Relaxed structures from a DFT study of an adlayer of SiCl on Si-terminated tetragonal WSi2(112)

They can include metastable forms and reference structures, such as a clean host or a free molecule. Learned potentials proposed many of the starting structures, and made any amorphous part.

A slab (ClSi61W24), relaxed in rev-vdW-DF2 with the first 48 atoms held:
86
Lattice="12.8777 0 0 -3.2607 9.6582 0 0 0 27.5" pbc="T T F"
Si 3.079 3.092 6
Si 9.518 3.092 6
Si -0.154 6.311 6
Si 6.285 6.311 6
Si 3.051 9.531 6
Si 9.49 9.531 6
Si 5.51 2.3 6.67
Si 11.949 2.3 6.67
Si 2.276 5.519 6.67
Si 8.715 5.519 6.67
Si -0.957 8.739 6.67
Si 5.482 8.739 6.67
W 1.479 1.485 7.322
W 7.918 1.485 7.322
W 4.685 4.705 7.322
W 11.124 4.705 7.322
W 1.451 7.924 7.322
W 7.89 7.924 7.322
Si 3.887 0.671 7.973
Si 10.326 0.671 7.973
Si 0.654 3.89 7.973
Si 7.093 3.89 7.973
Si 3.86 7.109 7.973
Si 10.299 7.109 7.973
Si 3.085 3.098 8.643
Si 9.524 3.098 8.643
Si -0.148 6.317 8.643
Si 6.29 6.317 8.643
Si 3.057 9.537 8.643
Si 9.496 9.537 8.643
W 5.493 2.283 9.294
W 11.932 2.283 9.294
W 2.26 5.503 9.294
W 8.699 5.503 9.294
W -0.973 8.722 9.294
W 5.465 8.722 9.294
Si 1.462 1.468 9.946
Si 7.901 1.468 9.946
Si 4.668 4.688 9.946
Si 11.107 4.688 9.946
Si 1.435 7.907 9.946
Si 7.874 7.907 9.946
Si 3.893 0.676 10.616
Si 10.332 0.676 10.616
Si 0.66 3.896 10.616
Si 7.099 3.896 10.616
Si 3.866 7.115 10.616
Si 10.304 7.115 10.616
W 3.071 3.093 11.266
W 9.512 3.09 11.277
W -0.164 6.313 11.28
W 6.289 6.309 11.287
W 3.066 9.517 11.334
W 9.488 9.525 11.267
Si 5.515 2.294 11.885
Si 11.943 2.305 11.874
Si 2.262 5.506 11.861
Si 8.706 5.509 11.882
Si -0.965 8.731 11.882
Si 5.467 8.732 11.984
Si 7.914 7.91 12.631
Si 1.435 1.46 12.743
Si 4.643 4.69 12.724
Si 11.099 4.671 12.749
Si 7.931 1.478 12.761
Si 1.411 7.926 12.752
W 3.884 0.717 13.165
W 10.391 0.706 13.175
W 0.674 3.914 13.177
W 7.126 3.93 13.185
W 3.877 7.094 13.213
W 10.318 7.145 13.191
Si 6.185 0.031 13.928
Si 9.514 3.046 13.897
Si 3.019 3.092 13.875
Si -0.203 6.332 13.895
Si 6.244 6.262 13.908
Si 9.46 9.51 13.886
Si 2.156 5.674 14.332
Si 12.018 2.334 14.382
Si 5.345 2.601 14.4
Si 8.904 5.433 14.388
Si -1.028 8.945 14.401
Si 6.091 8.567 14.614
Si 3.961 8.279 15.42
Cl 3.083 8.084 17.288

A slab (ClSi61W24), relaxed in rev-vdW-DF2 with the first 48 atoms held:
86
Lattice="12.8777 0 0 -3.2607 9.6582 0 0 0 27.5" pbc="T T F"
Si 3.079 3.092 6
Si 9.518 3.092 6
Si -0.154 6.311 6
Si 6.285 6.311 6
Si 3.051 9.531 6
Si 9.49 9.531 6
Si 5.51 2.3 6.67
Si 11.949 2.3 6.67
Si 2.276 5.519 6.67
Si 8.715 5.519 6.67
Si -0.957 8.739 6.67
Si 5.482 8.739 6.67
W 1.479 1.485 7.322
W 7.918 1.485 7.322
W 4.685 4.705 7.322
W 11.124 4.705 7.322
W 1.451 7.924 7.322
W 7.89 7.924 7.322
Si 3.887 0.671 7.973
Si 10.326 0.671 7.973
Si 0.654 3.89 7.973
Si 7.093 3.89 7.973
Si 3.86 7.109 7.973
Si 10.299 7.109 7.973
Si 3.085 3.098 8.643
Si 9.524 3.098 8.643
Si -0.148 6.317 8.643
Si 6.29 6.317 8.643
Si 3.057 9.537 8.643
Si 9.496 9.537 8.643
W 5.493 2.283 9.294
W 11.932 2.283 9.294
W 2.26 5.503 9.294
W 8.699 5.503 9.294
W -0.973 8.722 9.294
W 5.465 8.722 9.294
Si 1.462 1.468 9.946
Si 7.901 1.468 9.946
Si 4.668 4.688 9.946
Si 11.107 4.688 9.946
Si 1.435 7.907 9.946
Si 7.874 7.907 9.946
Si 3.893 0.676 10.616
Si 10.332 0.676 10.616
Si 0.66 3.896 10.616
Si 7.099 3.896 10.616
Si 3.866 7.115 10.616
Si 10.304 7.115 10.616
W 3.088 3.092 11.294
W 9.507 3.092 11.282
W -0.155 6.319 11.293
W 6.283 6.303 11.304
W 3.047 9.523 11.282
W 9.483 9.529 11.284
Si 5.508 2.278 11.895
Si 11.939 2.299 11.878
Si 2.266 5.506 11.929
Si 8.704 5.522 11.894
Si -0.954 8.734 11.886
Si 5.464 8.743 11.898
Si 4.708 4.654 12.528
Si 1.439 1.459 12.729
Si 11.085 4.663 12.73
Si 1.431 7.921 12.726
Si 7.9 7.924 12.715
Si 7.904 1.44 12.75
W 3.928 0.711 13.2
W 10.36 0.728 13.182
W 0.667 3.911 13.169
W 7.123 3.923 13.183
W 3.915 7.108 13.184
W 10.32 7.158 13.187
Si 3.015 3.07 13.926
Si 9.502 3.06 13.906
Si -0.284 6.283 13.893
Si 6.327 6.286 13.919
Si 3.075 9.437 13.919
Si 9.456 9.531 13.908
Si 5.854 2.109 14.398
Si 12.041 2.346 14.394
Si 8.949 5.432 14.419
Si 5.785 8.639 14.414
Si -1.032 8.97 14.396
Si 1.952 5.852 14.491
Si 4.152 5.128 14.903
Cl 4.839 4.946 16.868

A slab (Cl4Si64W24), relaxed in rev-vdW-DF2 with the first 48 atoms held:
92
Lattice="12.8777 0 0 -3.2607 9.6582 0 0 0 27.5" pbc="T T F"
Si 3.079 3.092 6
Si 9.518 3.092 6
Si -0.154 6.311 6
Si 6.285 6.311 6
Si 3.051 9.531 6
Si 9.49 9.531 6
Si 5.51 2.3 6.67
Si 11.949 2.3 6.67
Si 2.276 5.519 6.67
Si 8.715 5.519 6.67
Si -0.957 8.739 6.67
Si 5.482 8.739 6.67
W 1.479 1.485 7.322
W 7.918 1.485 7.322
W 4.685 4.705 7.322
W 11.124 4.705 7.322
W 1.451 7.924 7.322
W 7.89 7.924 7.322
Si 3.887 0.671 7.973
Si 10.326 0.671 7.973
Si 0.654 3.89 7.973
Si 7.093 3.89 7.973
Si 3.86 7.109 7.973
Si 10.299 7.109 7.973
Si 3.085 3.098 8.643
Si 9.524 3.098 8.643
Si -0.148 6.317 8.643
Si 6.29 6.317 8.643
Si 3.057 9.537 8.643
Si 9.496 9.537 8.643
W 5.493 2.283 9.294
W 11.932 2.283 9.294
W 2.26 5.503 9.294
W 8.699 5.503 9.294
W -0.973 8.722 9.294
W 5.465 8.722 9.294
Si 1.462 1.468 9.946
Si 7.901 1.468 9.946
Si 4.668 4.688 9.946
Si 11.107 4.688 9.946
Si 1.435 7.907 9.946
Si 7.874 7.907 9.946
Si 3.893 0.676 10.616
Si 10.332 0.676 10.616
Si 0.66 3.896 10.616
Si 7.099 3.896 10.616
Si 3.866 7.115 10.616
Si 10.304 7.115 10.616
W 3.072 3.107 11.305
W 9.511 3.107 11.305
W -0.159 6.303 11.256
W 6.28 6.303 11.256
W 3.065 9.527 11.317
W 9.504 9.527 11.318
Si 5.5 2.284 11.873
Si 11.939 2.284 11.873
Si 2.249 5.526 11.905
Si 8.688 5.526 11.905
Si -0.952 8.707 11.916
Si 5.487 8.707 11.915
Si 1.493 1.487 12.697
Si 7.931 1.487 12.696
Si 4.647 4.704 12.726
Si 11.086 4.705 12.726
Si 1.399 7.862 12.689
Si 7.838 7.862 12.689
W 3.949 0.688 13.207
W 10.387 0.688 13.207
W 0.658 3.913 13.178
W 7.097 3.913 13.178
W 3.857 7.129 13.2
W 10.297 7.129 13.2
Si 3.058 3.025 13.924
Si 9.496 3.025 13.924
Si -0.196 6.292 13.887
Si 6.243 6.292 13.887
Si 3.031 9.55 13.915
Si 9.47 9.55 13.915
Si 5.515 2.469 14.37
Si 11.951 2.471 14.37
Si 2.398 5.302 14.498
Si 8.836 5.304 14.498
Si -1.14 8.906 14.497
Si 5.299 8.905 14.498
Si 2.597 7.347 15.523
Si 9.039 7.348 15.524
Si 0.906 9.038 15.527
Si 7.345 9.038 15.526
Cl 4.336 0.587 17.232
Cl 10.777 0.587 17.231
Cl 3.721 7.476 17.281
Cl 10.164 7.477 17.281

A slab (Cl4Si64W24), relaxed in rev-vdW-DF2 with the first 48 atoms held:
92
Lattice="12.8777 0 0 -3.2607 9.6582 0 0 0 27.5" pbc="T T F"
Si 3.079 3.092 6
Si 9.518 3.092 6
Si -0.154 6.311 6
Si 6.285 6.311 6
Si 3.051 9.531 6
Si 9.49 9.531 6
Si 5.51 2.3 6.67
Si 11.949 2.3 6.67
Si 2.276 5.519 6.67
Si 8.715 5.519 6.67
Si -0.957 8.739 6.67
Si 5.482 8.739 6.67
W 1.479 1.485 7.322
W 7.918 1.485 7.322
W 4.685 4.705 7.322
W 11.124 4.705 7.322
W 1.451 7.924 7.322
W 7.89 7.924 7.322
Si 3.887 0.671 7.973
Si 10.326 0.671 7.973
Si 0.654 3.89 7.973
Si 7.093 3.89 7.973
Si 3.86 7.109 7.973
Si 10.299 7.109 7.973
Si 3.085 3.098 8.643
Si 9.524 3.098 8.643
Si -0.148 6.317 8.643
Si 6.29 6.317 8.643
Si 3.057 9.537 8.643
Si 9.496 9.537 8.643
W 5.493 2.283 9.294
W 11.932 2.283 9.294
W 2.26 5.503 9.294
W 8.699 5.503 9.294
W -0.973 8.722 9.294
W 5.465 8.722 9.294
Si 1.462 1.468 9.946
Si 7.901 1.468 9.946
Si 4.668 4.688 9.946
Si 11.107 4.688 9.946
Si 1.435 7.907 9.946
Si 7.874 7.907 9.946
Si 3.893 0.676 10.616
Si 10.332 0.676 10.616
Si 0.66 3.896 10.616
Si 7.099 3.896 10.616
Si 3.866 7.115 10.616
Si 10.304 7.115 10.616
W 3.072 3.089 11.247
W 9.512 3.094 11.299
W -0.148 6.297 11.268
W 6.294 6.318 11.336
W 3.05 9.541 11.274
W 9.49 9.531 11.269
Si 5.493 2.296 11.873
Si 11.945 2.293 11.881
Si 2.259 5.521 11.89
Si 8.694 5.513 11.941
Si -0.952 8.732 11.867
Si 5.474 8.72 11.969
Si 1.442 1.424 12.739
Si 7.912 1.497 12.665
Si 4.622 4.656 12.714
Si 11.137 4.682 12.692
Si 7.923 7.952 12.697
Si 1.425 7.862 12.794
W 10.364 7.132 13.135
W 3.911 0.687 13.168
W 10.355 0.712 13.193
W 0.682 3.906 13.2
W 3.863 7.126 13.197
W 7.073 3.896 13.25
Si 3.021 3.008 13.822
Si 9.469 3.036 13.935
Si -0.148 6.25 13.907
Si 6.19 6.28 13.913
Si 9.494 9.444 13.912
Si 3.037 9.508 13.851
Si 12.133 2.199 14.356
Si 5.447 2.275 14.383
Si 9.139 5.374 14.448
Si -0.776 8.633 14.368
Si 2.592 5.298 14.544
Si 5.35 9.133 14.616
Si 6.245 4.139 15.844
Si 4.124 7.477 15.774
Si 7.507 6.126 15.903
Si 4.113 5.188 16.398
Cl 2.496 8.353 16.834
Cl 7.892 7.657 17.274
Cl 6.934 2.837 17.373
Cl 3.558 4.608 18.31

A slab (Cl4Si64W24), relaxed in rev-vdW-DF2 with the first 48 atoms held:
92
Lattice="12.8777 0 0 -3.2607 9.6582 0 0 0 27.5" pbc="T T F"
Si 3.079 3.092 6
Si 9.518 3.092 6
Si -0.154 6.311 6
Si 6.285 6.311 6
Si 3.051 9.531 6
Si 9.49 9.531 6
Si 5.51 2.3 6.67
Si 11.949 2.3 6.67
Si 2.276 5.519 6.67
Si 8.715 5.519 6.67
Si -0.957 8.739 6.67
Si 5.482 8.739 6.67
W 1.479 1.485 7.322
W 7.918 1.485 7.322
W 4.685 4.705 7.322
W 11.124 4.705 7.322
W 1.451 7.924 7.322
W 7.89 7.924 7.322
Si 3.887 0.671 7.973
Si 10.326 0.671 7.973
Si 0.654 3.89 7.973
Si 7.093 3.89 7.973
Si 3.86 7.109 7.973
Si 10.299 7.109 7.973
Si 3.085 3.098 8.643
Si 9.524 3.098 8.643
Si -0.148 6.317 8.643
Si 6.29 6.317 8.643
Si 3.057 9.537 8.643
Si 9.496 9.537 8.643
W 5.493 2.283 9.294
W 11.932 2.283 9.294
W 2.26 5.503 9.294
W 8.699 5.503 9.294
W -0.973 8.722 9.294
W 5.465 8.722 9.294
Si 1.462 1.468 9.946
Si 7.901 1.468 9.946
Si 4.668 4.688 9.946
Si 11.107 4.688 9.946
Si 1.435 7.907 9.946
Si 7.874 7.907 9.946
Si 3.893 0.676 10.616
Si 10.332 0.676 10.616
Si 0.66 3.896 10.616
Si 7.099 3.896 10.616
Si 3.866 7.115 10.616
Si 10.304 7.115 10.616
W 3.082 3.092 11.3
W 9.51 3.09 11.317
W -0.154 6.32 11.31
W 6.283 6.312 11.286
W 3.055 9.519 11.282
W 9.483 9.521 11.309
Si 5.498 2.28 11.879
Si 11.931 2.275 11.915
Si 8.713 5.521 11.928
Si -0.96 8.719 11.915
Si 2.248 5.502 11.964
Si 5.459 8.703 11.999
Si 4.694 4.667 12.543
Si 7.863 1.484 12.608
Si 7.893 7.903 12.596
Si 1.466 1.489 12.676
Si 11.113 4.705 12.669
Si 1.416 7.904 12.718
W 3.957 0.729 13.201
W 0.654 3.9 13.177
W 7.098 3.923 13.152
W 3.892 7.061 13.25
W 10.302 7.157 13.213
W 10.363 0.691 13.293
Si 6.319 6.281 13.831
Si 2.979 3.081 13.933
Si 9.588 3.08 13.876
Si -0.333 6.284 13.927
Si 3.02 9.481 13.856
Si 9.517 9.574 13.908
Si 5.579 2.354 14.392
Si 12.045 2.386 14.471
Si -1.022 9.065 14.464
Si 8.85 5.216 14.561
Si 1.83 5.842 14.611
Si 8.435 0.745 14.949
Si 3.974 5.125 14.974
Si 7.072 8.299 15.057
Si 4.631 8.186 15.426
Si 9.153 7.26 15.54
Cl 8.244 1.919 16.685
Cl 5.016 4.95 16.769
Cl 3.537 8.109 17.215
Cl 10.19 7.577 17.316

A slab (Cl6Si66W24), relaxed in rev-vdW-DF2 with the first 48 atoms held:
96
Lattice="12.8777 0 0 -3.2607 9.6582 0 0 0 27.5" pbc="T T F"
Si 3.079 3.092 6
Si 9.518 3.092 6
Si -0.154 6.311 6
Si 6.285 6.311 6
Si 3.051 9.531 6
Si 9.49 9.531 6
Si 5.51 2.3 6.67
Si 11.949 2.3 6.67
Si 2.276 5.519 6.67
Si 8.715 5.519 6.67
Si -0.957 8.739 6.67
Si 5.482 8.739 6.67
W 1.479 1.485 7.322
W 7.918 1.485 7.322
W 4.685 4.705 7.322
W 11.124 4.705 7.322
W 1.451 7.924 7.322
W 7.89 7.924 7.322
Si 3.887 0.671 7.973
Si 10.326 0.671 7.973
Si 0.654 3.89 7.973
Si 7.093 3.89 7.973
Si 3.86 7.109 7.973
Si 10.299 7.109 7.973
Si 3.085 3.098 8.643
Si 9.524 3.098 8.643
Si -0.148 6.317 8.643
Si 6.29 6.317 8.643
Si 3.057 9.537 8.643
Si 9.496 9.537 8.643
W 5.493 2.283 9.294
W 11.932 2.283 9.294
W 2.26 5.503 9.294
W 8.699 5.503 9.294
W -0.973 8.722 9.294
W 5.465 8.722 9.294
Si 1.462 1.468 9.946
Si 7.901 1.468 9.946
Si 4.668 4.688 9.946
Si 11.107 4.688 9.946
Si 1.435 7.907 9.946
Si 7.874 7.907 9.946
Si 3.893 0.676 10.616
Si 10.332 0.676 10.616
Si 0.66 3.896 10.616
Si 7.099 3.896 10.616
Si 3.866 7.115 10.616
Si 10.304 7.115 10.616
W 3.074 3.1 11.276
W 9.512 3.099 11.321
W -0.159 6.296 11.262
W 6.279 6.299 11.279
W 3.059 9.529 11.331
W 9.494 9.531 11.309
Si 5.488 2.298 11.921
Si 11.937 2.273 11.859
Si 8.695 5.522 11.906
Si -0.95 8.713 11.909
Si 5.469 8.699 11.94
Si 2.25 5.509 11.975
Si 4.666 4.669 12.617
Si 7.881 7.893 12.633
Si 1.482 1.484 12.66
Si 7.918 1.486 12.681
Si 11.093 4.713 12.699
Si 1.387 7.868 12.686
W 3.911 0.705 13.178
W 10.364 0.675 13.228
W 0.653 3.898 13.217
W 7.114 3.937 13.198
W 10.313 7.136 13.187
W 3.889 7.118 13.272
Si 3.027 3.025 13.885
Si -0.21 6.331 13.88
Si 6.344 6.348 13.862
Si 3.034 9.491 13.919
Si 9.449 9.539 13.919
Si 9.454 3.006 13.958
Si 11.885 2.494 14.32
Si 5.725 2.066 14.49
Si 8.935 5.303 14.467
Si -1.18 8.971 14.467
Si 5.42 8.761 14.565
Si 3.97 5.087 15
Si 1.565 5.012 15.351
Si 2.331 7.266 15.444
Si 9.096 7.308 15.534
Si 6.001 4.047 15.556
Si 7.431 9.031 15.589
Si 0.814 9.125 15.55
Cl 0.867 4.287 17.178
Cl 3.479 7.431 17.243
Cl 10.888 0.617 17.255
Cl 4.196 0.657 17.261
Cl 10.243 7.422 17.273
Cl 6.987 4.323 17.355

A slab (Cl6Si66W24), relaxed in rev-vdW-DF2 with the first 48 atoms held:
96
Lattice="12.8777 0 0 -3.2607 9.6582 0 0 0 27.5" pbc="T T F"
Si 3.079 3.092 6
Si 9.518 3.092 6
Si -0.154 6.311 6
Si 6.285 6.311 6
Si 3.051 9.531 6
Si 9.49 9.531 6
Si 5.51 2.3 6.67
Si 11.949 2.3 6.67
Si 2.276 5.519 6.67
Si 8.715 5.519 6.67
Si -0.957 8.739 6.67
Si 5.482 8.739 6.67
W 1.479 1.485 7.322
W 7.918 1.485 7.322
W 4.685 4.705 7.322
W 11.124 4.705 7.322
W 1.451 7.924 7.322
W 7.89 7.924 7.322
Si 3.887 0.671 7.973
Si 10.326 0.671 7.973
Si 0.654 3.89 7.973
Si 7.093 3.89 7.973
Si 3.86 7.109 7.973
Si 10.299 7.109 7.973
Si 3.085 3.098 8.643
Si 9.524 3.098 8.643
Si -0.148 6.317 8.643
Si 6.29 6.317 8.643
Si 3.057 9.537 8.643
Si 9.496 9.537 8.643
W 5.493 2.283 9.294
W 11.932 2.283 9.294
W 2.26 5.503 9.294
W 8.699 5.503 9.294
W -0.973 8.722 9.294
W 5.465 8.722 9.294
Si 1.462 1.468 9.946
Si 7.901 1.468 9.946
Si 4.668 4.688 9.946
Si 11.107 4.688 9.946
Si 1.435 7.907 9.946
Si 7.874 7.907 9.946
Si 3.893 0.676 10.616
Si 10.332 0.676 10.616
Si 0.66 3.896 10.616
Si 7.099 3.896 10.616
Si 3.866 7.115 10.616
Si 10.304 7.115 10.616
W 3.081 3.099 11.305
W 9.518 3.094 11.297
W -0.172 6.313 11.265
W 6.288 6.298 11.252
W 3.055 9.53 11.308
W 9.499 9.505 11.274
Si 5.48 2.309 11.857
Si 2.275 5.524 11.923
Si -0.953 8.712 11.886
Si 5.476 8.719 11.91
Si 11.934 2.27 11.95
Si 8.7 5.518 11.967
Si 11.151 4.688 12.624
Si 1.523 1.492 12.678
Si 7.963 1.468 12.664
Si 1.405 7.86 12.681
Si 7.844 7.879 12.714
Si 4.633 4.652 12.754
W 0.672 3.91 13.144
W 3.931 0.659 13.209
W 10.357 0.682 13.226
W 7.119 3.93 13.226
W 3.877 7.155 13.204
W 10.283 7.157 13.298
Si 6.154 6.235 13.814
Si 9.543 9.598 13.79
Si 9.489 2.954 13.916
Si -0.172 6.21 13.885
Si 3.103 9.444 13.942
Si 3.082 2.976 13.96
Si 5.883 2.086 14.292
Si 2.443 5.229 14.51
Si -0.842 8.616 14.459
Si -0.443 2.247 14.623
Si 9.286 5.179 14.605
Si 5.882 8.491 14.603
Si 2.662 7.268 15.536
Si 1.061 9.053 15.597
Si 11.263 0.6 15.709
Si 7.225 4.895 15.669
Si 9.131 7.993 15.654
Si 6.978 7.186 16.29
Cl 4.426 0.564 17.311
Cl 9.999 1.046 17.33
Cl 6.839 3.642 17.299
Cl 3.716 7.342 17.329
Cl -2.447 7.86 17.298
Cl 6.935 7.334 18.367

A slab (Cl8Si68W24), relaxed in rev-vdW-DF2 with the first 48 atoms held:
100
Lattice="12.8777 0 0 -3.2607 9.6582 0 0 0 27.5" pbc="T T F"
Si 3.079 3.092 6
Si 9.518 3.092 6
Si -0.154 6.311 6
Si 6.285 6.311 6
Si 3.051 9.531 6
Si 9.49 9.531 6
Si 5.51 2.3 6.67
Si 11.949 2.3 6.67
Si 2.276 5.519 6.67
Si 8.715 5.519 6.67
Si -0.957 8.739 6.67
Si 5.482 8.739 6.67
W 1.479 1.485 7.322
W 7.918 1.485 7.322
W 4.685 4.705 7.322
W 11.124 4.705 7.322
W 1.451 7.924 7.322
W 7.89 7.924 7.322
Si 3.887 0.671 7.973
Si 10.326 0.671 7.973
Si 0.654 3.89 7.973
Si 7.093 3.89 7.973
Si 3.86 7.109 7.973
Si 10.299 7.109 7.973
Si 3.085 3.098 8.643
Si 9.524 3.098 8.643
Si -0.148 6.317 8.643
Si 6.29 6.317 8.643
Si 3.057 9.537 8.643
Si 9.496 9.537 8.643
W 5.493 2.283 9.294
W 11.932 2.283 9.294
W 2.26 5.503 9.294
W 8.699 5.503 9.294
W -0.973 8.722 9.294
W 5.465 8.722 9.294
Si 1.462 1.468 9.946
Si 7.901 1.468 9.946
Si 4.668 4.688 9.946
Si 11.107 4.688 9.946
Si 1.435 7.907 9.946
Si 7.874 7.907 9.946
Si 3.893 0.676 10.616
Si 10.332 0.676 10.616
Si 0.66 3.896 10.616
Si 7.099 3.896 10.616
Si 3.866 7.115 10.616
Si 10.304 7.115 10.616
W 3.089 3.096 11.282
W 9.528 3.096 11.282
W -0.168 6.301 11.311
W 6.271 6.301 11.311
W 3.05 9.52 11.307
W 9.489 9.52 11.306
Si 2.26 5.527 11.938
Si 8.698 5.527 11.938
Si -0.968 8.721 11.9
Si 5.471 8.721 11.9
Si 5.497 2.27 11.98
Si 11.935 2.271 11.979
Si 1.479 1.468 12.566
Si 7.918 1.468 12.566
Si 4.771 4.635 12.594
Si 11.209 4.636 12.593
Si 1.377 7.893 12.723
Si 7.816 7.893 12.723
W 3.887 0.683 13.185
W 10.327 0.684 13.187
W 0.726 3.885 13.237
W 7.165 3.885 13.238
W 3.814 7.173 13.281
W 10.253 7.172 13.28
Si 2.982 2.861 13.879
Si 9.421 2.861 13.88
Si -0.295 6.372 13.898
Si 6.143 6.372 13.897
Si 3.027 9.535 13.898
Si 9.467 9.532 13.899
Si 2.985 5.069 14.41
Si 9.423 5.069 14.41
Si -0.788 8.712 14.564
Si 5.65 8.714 14.565
Si -0.37 2.126 14.663
Si 6.079 2.129 14.671
Si 0.902 5.181 15.495
Si 7.339 5.182 15.495
Si 2.415 7.223 15.569
Si 8.854 7.224 15.57
Si 4.236 1.261 15.755
Si 10.673 1.259 15.759
Si 0.691 8.71 16.411
Si 7.129 8.708 16.413
Cl 2.956 2.458 16.952
Cl 9.393 2.459 16.953
Cl 0.099 4.644 17.318
Cl 6.539 4.646 17.32
Cl 3.678 7.052 17.251
Cl 10.117 7.051 17.251
Cl 0.375 8.233 18.4
Cl 6.813 8.231 18.402

A slab (Cl8Si68W24), relaxed in rev-vdW-DF2 with the first 48 atoms held:
100
Lattice="12.8777 0 0 -3.2607 9.6582 0 0 0 27.5" pbc="T T F"
Si 3.079 3.092 6
Si 9.518 3.092 6
Si -0.154 6.311 6
Si 6.285 6.311 6
Si 3.051 9.531 6
Si 9.49 9.531 6
Si 5.51 2.3 6.67
Si 11.949 2.3 6.67
Si 2.276 5.519 6.67
Si 8.715 5.519 6.67
Si -0.957 8.739 6.67
Si 5.482 8.739 6.67
W 1.479 1.485 7.322
W 7.918 1.485 7.322
W 4.685 4.705 7.322
W 11.124 4.705 7.322
W 1.451 7.924 7.322
W 7.89 7.924 7.322
Si 3.887 0.671 7.973
Si 10.326 0.671 7.973
Si 0.654 3.89 7.973
Si 7.093 3.89 7.973
Si 3.86 7.109 7.973
Si 10.299 7.109 7.973
Si 3.085 3.098 8.643
Si 9.524 3.098 8.643
Si -0.148 6.317 8.643
Si 6.29 6.317 8.643
Si 3.057 9.537 8.643
Si 9.496 9.537 8.643
W 5.493 2.283 9.294
W 11.932 2.283 9.294
W 2.26 5.503 9.294
W 8.699 5.503 9.294
W -0.973 8.722 9.294
W 5.465 8.722 9.294
Si 1.462 1.468 9.946
Si 7.901 1.468 9.946
Si 4.668 4.688 9.946
Si 11.107 4.688 9.946
Si 1.435 7.907 9.946
Si 7.874 7.907 9.946
Si 3.893 0.676 10.616
Si 10.332 0.676 10.616
Si 0.66 3.896 10.616
Si 7.099 3.896 10.616
Si 3.866 7.115 10.616
Si 10.304 7.115 10.616
W 9.511 3.092 11.223
W 3.082 3.085 11.293
W -0.167 6.293 11.293
W 6.276 6.301 11.289
W 3.057 9.536 11.335
W 9.494 9.536 11.311
Si 11.882 2.287 11.93
Si -0.963 8.712 11.908
Si 5.503 2.294 11.952
Si 2.249 5.485 12.008
Si 8.722 5.48 11.95
Si 5.462 8.711 11.954
Si 1.513 1.459 12.507
Si 7.96 1.516 12.497
Si 4.707 4.678 12.595
Si 7.845 7.923 12.633
Si 11.069 4.686 12.713
Si 1.411 7.879 12.656
W 3.898 0.705 13.206
W 10.302 0.716 13.25
W 0.678 3.869 13.248
W 10.301 7.168 13.232
W 7.151 3.936 13.25
W 3.878 7.104 13.259
Si 3.075 3.039 13.855
Si -0.208 6.303 13.851
Si 6.367 6.308 13.87
Si 3.061 9.493 13.922
Si 9.405 9.544 13.922
Si 5.727 2.04 14.548
Si 8.884 2.466 14.516
Si 11.426 2.845 14.512
Si -0.857 8.608 14.493
Si 5.509 8.542 14.577
Si 8.977 5.308 14.66
Si 0.76 1.914 14.865
Si 3.859 5.051 14.981
Si 1.418 5.19 15.391
Si 2.459 7.301 15.444
Si 5.915 4.079 15.554
Si 8.978 7.432 15.559
Si 1.012 9.206 15.606
Si 7.401 9.212 15.588
Si 9.974 3.741 16.161
Cl 1.479 1.718 16.79
Cl 0.399 4.962 17.201
Cl 3.632 7.396 17.224
Cl 10.203 7.612 17.255
Cl 4.544 0.568 17.393
Cl 10.703 0.579 17.386
Cl 6.793 4.392 17.405
Cl 10.188 3.928 18.206

A slab (Cl8Si68W24), relaxed in rev-vdW-DF2 with the first 48 atoms held:
100
Lattice="12.8777 0 0 -3.2607 9.6582 0 0 0 27.5" pbc="T T F"
Si 3.079 3.092 6
Si 9.518 3.092 6
Si -0.154 6.311 6
Si 6.285 6.311 6
Si 3.051 9.531 6
Si 9.49 9.531 6
Si 5.51 2.3 6.67
Si 11.949 2.3 6.67
Si 2.276 5.519 6.67
Si 8.715 5.519 6.67
Si -0.957 8.739 6.67
Si 5.482 8.739 6.67
W 1.479 1.485 7.322
W 7.918 1.485 7.322
W 4.685 4.705 7.322
W 11.124 4.705 7.322
W 1.451 7.924 7.322
W 7.89 7.924 7.322
Si 3.887 0.671 7.973
Si 10.326 0.671 7.973
Si 0.654 3.89 7.973
Si 7.093 3.89 7.973
Si 3.86 7.109 7.973
Si 10.299 7.109 7.973
Si 3.085 3.098 8.643
Si 9.524 3.098 8.643
Si -0.148 6.317 8.643
Si 6.29 6.317 8.643
Si 3.057 9.537 8.643
Si 9.496 9.537 8.643
W 5.493 2.283 9.294
W 11.932 2.283 9.294
W 2.26 5.503 9.294
W 8.699 5.503 9.294
W -0.973 8.722 9.294
W 5.465 8.722 9.294
Si 1.462 1.468 9.946
Si 7.901 1.468 9.946
Si 4.668 4.688 9.946
Si 11.107 4.688 9.946
Si 1.435 7.907 9.946
Si 7.874 7.907 9.946
Si 3.893 0.676 10.616
Si 10.332 0.676 10.616
Si 0.66 3.896 10.616
Si 7.099 3.896 10.616
Si 3.866 7.115 10.616
Si 10.304 7.115 10.616
W 9.511 3.1 11.218
W 3.086 3.088 11.278
W -0.149 6.306 11.261
W 6.272 6.299 11.291
W 3.061 9.539 11.324
W 9.485 9.532 11.328
Si 11.873 2.289 11.93
Si 8.701 5.48 11.949
Si -0.95 8.711 11.918
Si 5.51 2.282 11.967
Si 2.251 5.499 11.996
Si 5.459 8.73 11.998
Si 7.98 1.546 12.529
Si 1.461 1.489 12.649
Si 4.701 4.672 12.594
Si 1.4 7.868 12.609
Si 11.072 4.691 12.659
Si 7.875 7.9 12.661
W 3.918 0.715 13.219
W 0.631 3.88 13.154
W 10.338 7.136 13.159
W 10.33 0.709 13.268
W 7.14 3.907 13.261
W 3.884 7.131 13.252
Si 2.989 3.048 13.869
Si -0.204 6.284 13.861
Si 6.363 6.36 13.887
Si 9.421 9.559 13.933
Si 2.881 9.39 13.95
Si -1.229 8.986 14.449
Si 11.801 2.64 14.477
Si 9.151 5.095 14.522
Si 5.623 2.112 14.682
Si 8.754 2.28 14.767
Si 5.298 8.754 14.756
Si 3.886 5.157 14.931
Si 1.463 4.827 15.287
Si 2.239 7.146 15.36
Si 9.061 7.257 15.428
Si 5.957 4.266 15.518
Si 7.459 8.998 15.532
Si 0.768 9.079 15.553
Si 7.325 0.842 15.907
Si 10.255 3.561 15.995
Cl 10.263 7.495 17.141
Cl 0.97 4.153 17.19
Cl 3.283 7.169 17.239
Cl 3.892 0.512 17.324
Cl 10.924 0.471 17.282
Cl 6.839 4.613 17.355
Cl 7.225 0.799 17.968
Cl 10.387 4.014 18.001
